Relaxed structures from a DFT study of Hf on Ni's site in Ni (Fm-3m)

They can include metastable forms and reference structures, such as a clean host or a free molecule. Learned potentials proposed many of the starting structures, and made any amorphous part.

A periodic cell (HfNi107, net moment 70.5 μB), relaxed in RPBE:
108
Lattice="0 -10.6589 0 -10.6589 0 0 0 0 -10.6589" pbc="T T T"
Ni -7.119 -8.883 -8.888
Ni -3.548 -8.883 -8.888
Hf -0.004 -8.882 -8.888
Ni -8.832 -7.051 -8.888
Ni -5.333 -7.106 -8.888
Ni -1.835 -7.051 -8.888
Ni -7.079 -5.299 -8.888
Ni -3.588 -5.299 -8.888
Ni -0.004 -5.339 -8.888
Ni -8.886 -3.553 -8.888
Ni -5.333 -3.553 -8.888
Ni -1.781 -3.553 -8.888
Ni -7.079 -1.807 -8.888
Ni -3.588 -1.807 -8.888
Ni -0.004 -1.768 -8.888
Ni -8.832 -0.055 -8.888
Ni -1.835 -0.055 -8.888
Ni -5.334 -0.001 -8.888
Ni -8.831 -8.883 -7.057
Ni -5.333 -8.883 -7.111
Ni -1.835 -8.883 -7.057
Ni -7.098 -7.098 -7.103
Ni -3.569 -7.098 -7.103
Ni -0.004 -7.051 -7.057
Ni -8.878 -5.318 -7.103
Ni -5.333 -5.327 -7.104
Ni -1.789 -5.317 -7.103
Ni -7.107 -3.553 -7.104
Ni -3.56 -3.553 -7.104
Ni -0.004 -3.553 -7.111
Ni -8.878 -1.789 -7.103
Ni -5.333 -1.779 -7.104
Ni -1.789 -1.789 -7.103
Ni -0.004 -0.055 -7.057
Ni -7.098 -0.009 -7.103
Ni -3.569 -0.009 -7.104
Ni -7.079 -8.883 -5.305
Ni -3.588 -8.883 -5.305
Ni -0.004 -8.883 -5.345
Ni -8.878 -7.098 -5.323
Ni -5.333 -7.098 -5.333
Ni -1.789 -7.098 -5.323
Ni -7.107 -5.326 -5.332
Ni -3.56 -5.326 -5.332
Ni -0.004 -5.299 -5.305
Ni -8.879 -3.553 -5.332
Ni -5.333 -3.553 -5.332
Ni -1.788 -3.553 -5.333
Ni -7.107 -1.78 -5.332
Ni -3.56 -1.78 -5.332
Ni -0.004 -1.807 -5.305
Ni -8.878 -0.009 -5.323
Ni -5.333 -0.008 -5.333
Ni -1.789 -0.009 -5.323
Ni -8.886 -8.883 -3.559
Ni -5.333 -8.883 -3.559
Ni -1.781 -8.883 -3.559
Ni -7.107 -7.098 -3.559
Ni -3.56 -7.098 -3.559
Ni -0.004 -7.106 -3.559
Ni -8.879 -5.327 -3.559
Ni -5.333 -5.326 -3.559
Ni -1.788 -5.327 -3.559
Ni -7.106 -3.553 -3.559
Ni -3.561 -3.553 -3.559
Ni -0.004 -3.553 -3.559
Ni -8.879 -1.779 -3.559
Ni -5.333 -1.78 -3.559
Ni -1.788 -1.779 -3.559
Ni -7.107 -0.008 -3.559
Ni -3.56 -0.008 -3.559
Ni -0.004 -0.001 -3.559
Ni -7.079 -8.883 -1.813
Ni -3.587 -8.883 -1.813
Ni -0.004 -8.883 -1.773
Ni -8.878 -7.098 -1.794
Ni -5.333 -7.098 -1.785
Ni -1.789 -7.098 -1.794
Ni -7.107 -5.326 -1.786
Ni -3.56 -5.326 -1.786
Ni -0.004 -5.299 -1.813
Ni -8.879 -3.553 -1.785
Ni -5.333 -3.553 -1.786
Ni -1.788 -3.553 -1.785
Ni -7.107 -1.78 -1.786
Ni -3.56 -1.78 -1.786
Ni -0.004 -1.807 -1.813
Ni -8.878 -0.008 -1.794
Ni -5.333 -0.008 -1.785
Ni -1.789 -0.008 -1.794
Ni -8.832 -8.883 -0.061
Ni -1.835 -8.883 -0.061
Ni -0.004 -7.051 -0.061
Ni -0.004 -0.055 -0.061
Ni -5.333 -8.883 -0.006
Ni -7.098 -7.098 -0.014
Ni -3.569 -7.098 -0.014
Ni -8.878 -5.318 -0.014
Ni -5.333 -5.327 -0.014
Ni -1.789 -5.318 -0.014
Ni -7.107 -3.553 -0.014
Ni -3.56 -3.553 -0.014
Ni -0.004 -3.553 -0.006
Ni -8.878 -1.789 -0.014
Ni -5.333 -1.779 -0.014
Ni -1.789 -1.789 -0.014
Ni -7.098 -0.008 -0.014
Ni -3.569 -0.008 -0.014

A periodic cell (HfNi107, net moment 66.9 μB), relaxed in RPBE:
108
Lattice="0 -10.6589 0 -10.6589 0 0 0 0 -10.6589" pbc="T T T"
Ni -7.115 -8.882 -8.882
Ni -3.544 -8.882 -8.882
Hf 0 -8.882 -8.882
Ni -8.828 -7.051 -8.882
Ni -5.329 -7.105 -8.882
Ni -1.831 -7.051 -8.882
Ni -7.075 -5.299 -8.882
Ni -3.583 -5.299 -8.882
Ni 0 -5.339 -8.882
Ni -8.882 -3.553 -8.882
Ni -5.329 -3.553 -8.882
Ni -1.777 -3.553 -8.882
Ni -7.075 -1.807 -8.882
Ni -3.583 -1.807 -8.882
Ni 0 -1.767 -8.882
Ni -8.828 -0.055 -8.882
Ni -1.831 -0.055 -8.882
Ni -5.329 -0.001 -8.882
Ni -8.828 -8.882 -7.051
Ni -5.329 -8.882 -7.105
Ni -1.831 -8.882 -7.051
Ni -7.094 -7.098 -7.098
Ni -3.565 -7.098 -7.098
Ni 0 -7.051 -7.051
Ni -8.874 -5.317 -7.098
Ni -5.329 -5.327 -7.098
Ni -1.785 -5.317 -7.098
Ni -7.103 -3.553 -7.098
Ni -3.556 -3.553 -7.098
Ni 0 -3.553 -7.105
Ni -8.874 -1.789 -7.098
Ni -5.329 -1.779 -7.098
Ni -1.785 -1.789 -7.098
Ni 0 -0.055 -7.051
Ni -7.094 -0.008 -7.098
Ni -3.565 -0.008 -7.098
Ni -7.075 -8.882 -5.299
Ni -3.583 -8.882 -5.299
Ni 0 -8.882 -5.339
Ni -8.874 -7.098 -5.317
Ni -5.329 -7.098 -5.327
Ni -1.785 -7.098 -5.317
Ni -7.103 -5.326 -5.326
Ni -3.556 -5.326 -5.326
Ni 0 -5.299 -5.299
Ni -8.875 -3.553 -5.327
Ni -5.329 -3.553 -5.326
Ni -1.784 -3.553 -5.327
Ni -7.103 -1.78 -5.326
Ni -3.556 -1.78 -5.326
Ni 0 -1.807 -5.299
Ni -8.874 -0.008 -5.317
Ni -5.329 -0.008 -5.327
Ni -1.785 -0.008 -5.317
Ni -8.882 -8.882 -3.553
Ni -5.329 -8.882 -3.553
Ni -1.777 -8.882 -3.553
Ni -7.103 -7.098 -3.553
Ni -3.556 -7.098 -3.553
Ni 0 -7.105 -3.553
Ni -8.875 -5.327 -3.553
Ni -5.329 -5.326 -3.553
Ni -1.784 -5.327 -3.553
Ni -7.102 -3.553 -3.553
Ni -3.557 -3.553 -3.553
Ni 0 -3.553 -3.553
Ni -8.875 -1.779 -3.553
Ni -5.329 -1.78 -3.553
Ni -1.784 -1.779 -3.553
Ni -7.103 -0.008 -3.553
Ni -3.556 -0.008 -3.553
Ni 0 -0.001 -3.553
Ni -7.075 -8.882 -1.807
Ni -3.583 -8.882 -1.807
Ni 0 -8.882 -1.767
Ni -8.874 -7.098 -1.789
Ni -5.329 -7.098 -1.779
Ni -1.785 -7.098 -1.789
Ni -7.103 -5.326 -1.78
Ni -3.556 -5.326 -1.78
Ni 0 -5.299 -1.807
Ni -8.875 -3.553 -1.779
Ni -5.329 -3.553 -1.78
Ni -1.784 -3.553 -1.779
Ni -7.103 -1.78 -1.78
Ni -3.556 -1.78 -1.78
Ni 0 -1.807 -1.807
Ni -8.874 -0.008 -1.789
Ni -5.329 -0.008 -1.779
Ni -1.785 -0.008 -1.789
Ni -8.828 -8.882 -0.055
Ni -1.831 -8.882 -0.055
Ni 0 -7.051 -0.055
Ni 0 -0.055 -0.055
Ni -5.329 -8.882 -0.001
Ni -7.094 -7.098 -0.008
Ni -3.565 -7.098 -0.008
Ni -8.874 -5.317 -0.008
Ni -5.329 -5.327 -0.008
Ni -1.785 -5.317 -0.008
Ni -7.103 -3.553 -0.008
Ni -3.556 -3.553 -0.008
Ni 0 -3.553 -0.001
Ni -8.874 -1.789 -0.008
Ni -5.329 -1.779 -0.008
Ni -1.785 -1.789 -0.008
Ni -7.094 -0.008 -0.008
Ni -3.565 -0.008 -0.008

A periodic cell (HfNi107, net moment 63.2 μB), relaxed in PBEsol:
108
Lattice="0 -10.388 0 -10.388 0 0 0 0 -10.388" pbc="T T T"
Ni -6.933 -8.657 -8.657
Ni -3.455 -8.657 -8.657
Hf 0 -8.657 -8.657
Ni -8.603 -6.871 -8.657
Ni -5.194 -6.924 -8.657
Ni -1.785 -6.871 -8.657
Ni -6.897 -5.166 -8.657
Ni -3.491 -5.166 -8.657
Ni 0 -5.202 -8.657
Ni -8.656 -3.463 -8.657
Ni -5.194 -3.463 -8.657
Ni -1.732 -3.463 -8.657
Ni -6.897 -1.76 -8.657
Ni -3.491 -1.76 -8.657
Ni 0 -1.724 -8.657
Ni -8.603 -0.054 -8.657
Ni -1.785 -0.054 -8.657
Ni -5.194 -0.001 -8.657
Ni -8.603 -8.657 -6.871
Ni -5.194 -8.657 -6.924
Ni -1.785 -8.657 -6.871
Ni -6.913 -6.917 -6.917
Ni -3.475 -6.917 -6.917
Ni 0 -6.871 -6.871
Ni -8.648 -5.181 -6.917
Ni -5.194 -5.19 -6.918
Ni -1.74 -5.181 -6.917
Ni -6.922 -3.463 -6.918
Ni -3.466 -3.463 -6.918
Ni 0 -3.463 -6.924
Ni -8.648 -1.744 -6.917
Ni -5.194 -1.735 -6.918
Ni -1.74 -1.744 -6.917
Ni 0 -0.054 -6.871
Ni -6.913 -0.009 -6.917
Ni -3.475 -0.009 -6.917
Ni -6.897 -8.657 -5.166
Ni -3.491 -8.657 -5.166
Ni 0 -8.657 -5.202
Ni -8.648 -6.917 -5.181
Ni -5.194 -6.918 -5.19
Ni -1.74 -6.917 -5.181
Ni -6.922 -5.19 -5.19
Ni -3.466 -5.19 -5.19
Ni 0 -5.166 -5.166
Ni -8.649 -3.463 -5.19
Ni -5.194 -3.463 -5.19
Ni -1.739 -3.463 -5.19
Ni 0 -1.76 -5.166
Ni -6.922 -1.735 -5.19
Ni -3.466 -1.735 -5.19
Ni -8.648 -0.009 -5.181
Ni -5.194 -0.008 -5.19
Ni -1.74 -0.009 -5.181
Ni -8.656 -8.657 -3.463
Ni -5.194 -8.657 -3.463
Ni -1.732 -8.657 -3.463
Ni -6.922 -6.918 -3.463
Ni -3.466 -6.918 -3.463
Ni 0 -6.924 -3.463
Ni -8.649 -5.19 -3.463
Ni -5.194 -5.19 -3.463
Ni -1.739 -5.19 -3.463
Ni -6.922 -3.463 -3.463
Ni -3.466 -3.463 -3.463
Ni 0 -3.463 -3.463
Ni -8.649 -1.735 -3.463
Ni -5.194 -1.735 -3.463
Ni -1.739 -1.735 -3.463
Ni -6.922 -0.008 -3.463
Ni -3.466 -0.008 -3.463
Ni 0 -0.001 -3.463
Ni -6.897 -8.657 -1.76
Ni -3.491 -8.657 -1.76
Ni 0 -5.166 -1.76
Ni 0 -1.76 -1.76
Ni 0 -8.657 -1.724
Ni -8.648 -6.917 -1.744
Ni -5.194 -6.918 -1.735
Ni -1.74 -6.917 -1.744
Ni -6.922 -5.19 -1.735
Ni -3.466 -5.19 -1.735
Ni -8.649 -3.463 -1.735
Ni -5.194 -3.463 -1.735
Ni -1.739 -3.463 -1.735
Ni -6.922 -1.735 -1.735
Ni -3.466 -1.735 -1.735
Ni -8.648 -0.009 -1.744
Ni -5.194 -0.008 -1.735
Ni -1.74 -0.009 -1.744
Ni -8.603 -8.657 -0.054
Ni -1.785 -8.657 -0.054
Ni 0 -6.871 -0.054
Ni 0 -0.054 -0.054
Ni -5.194 -8.657 -0.001
Ni -6.913 -6.917 -0.009
Ni -3.475 -6.917 -0.009
Ni -8.648 -5.181 -0.009
Ni -5.194 -5.19 -0.008
Ni -1.74 -5.181 -0.009
Ni -6.922 -3.463 -0.008
Ni -3.466 -3.463 -0.008
Ni 0 -3.463 -0.001
Ni -8.648 -1.744 -0.009
Ni -5.194 -1.735 -0.008
Ni -1.74 -1.744 -0.009
Ni -6.913 -0.009 -0.009
Ni -3.475 -0.009 -0.009
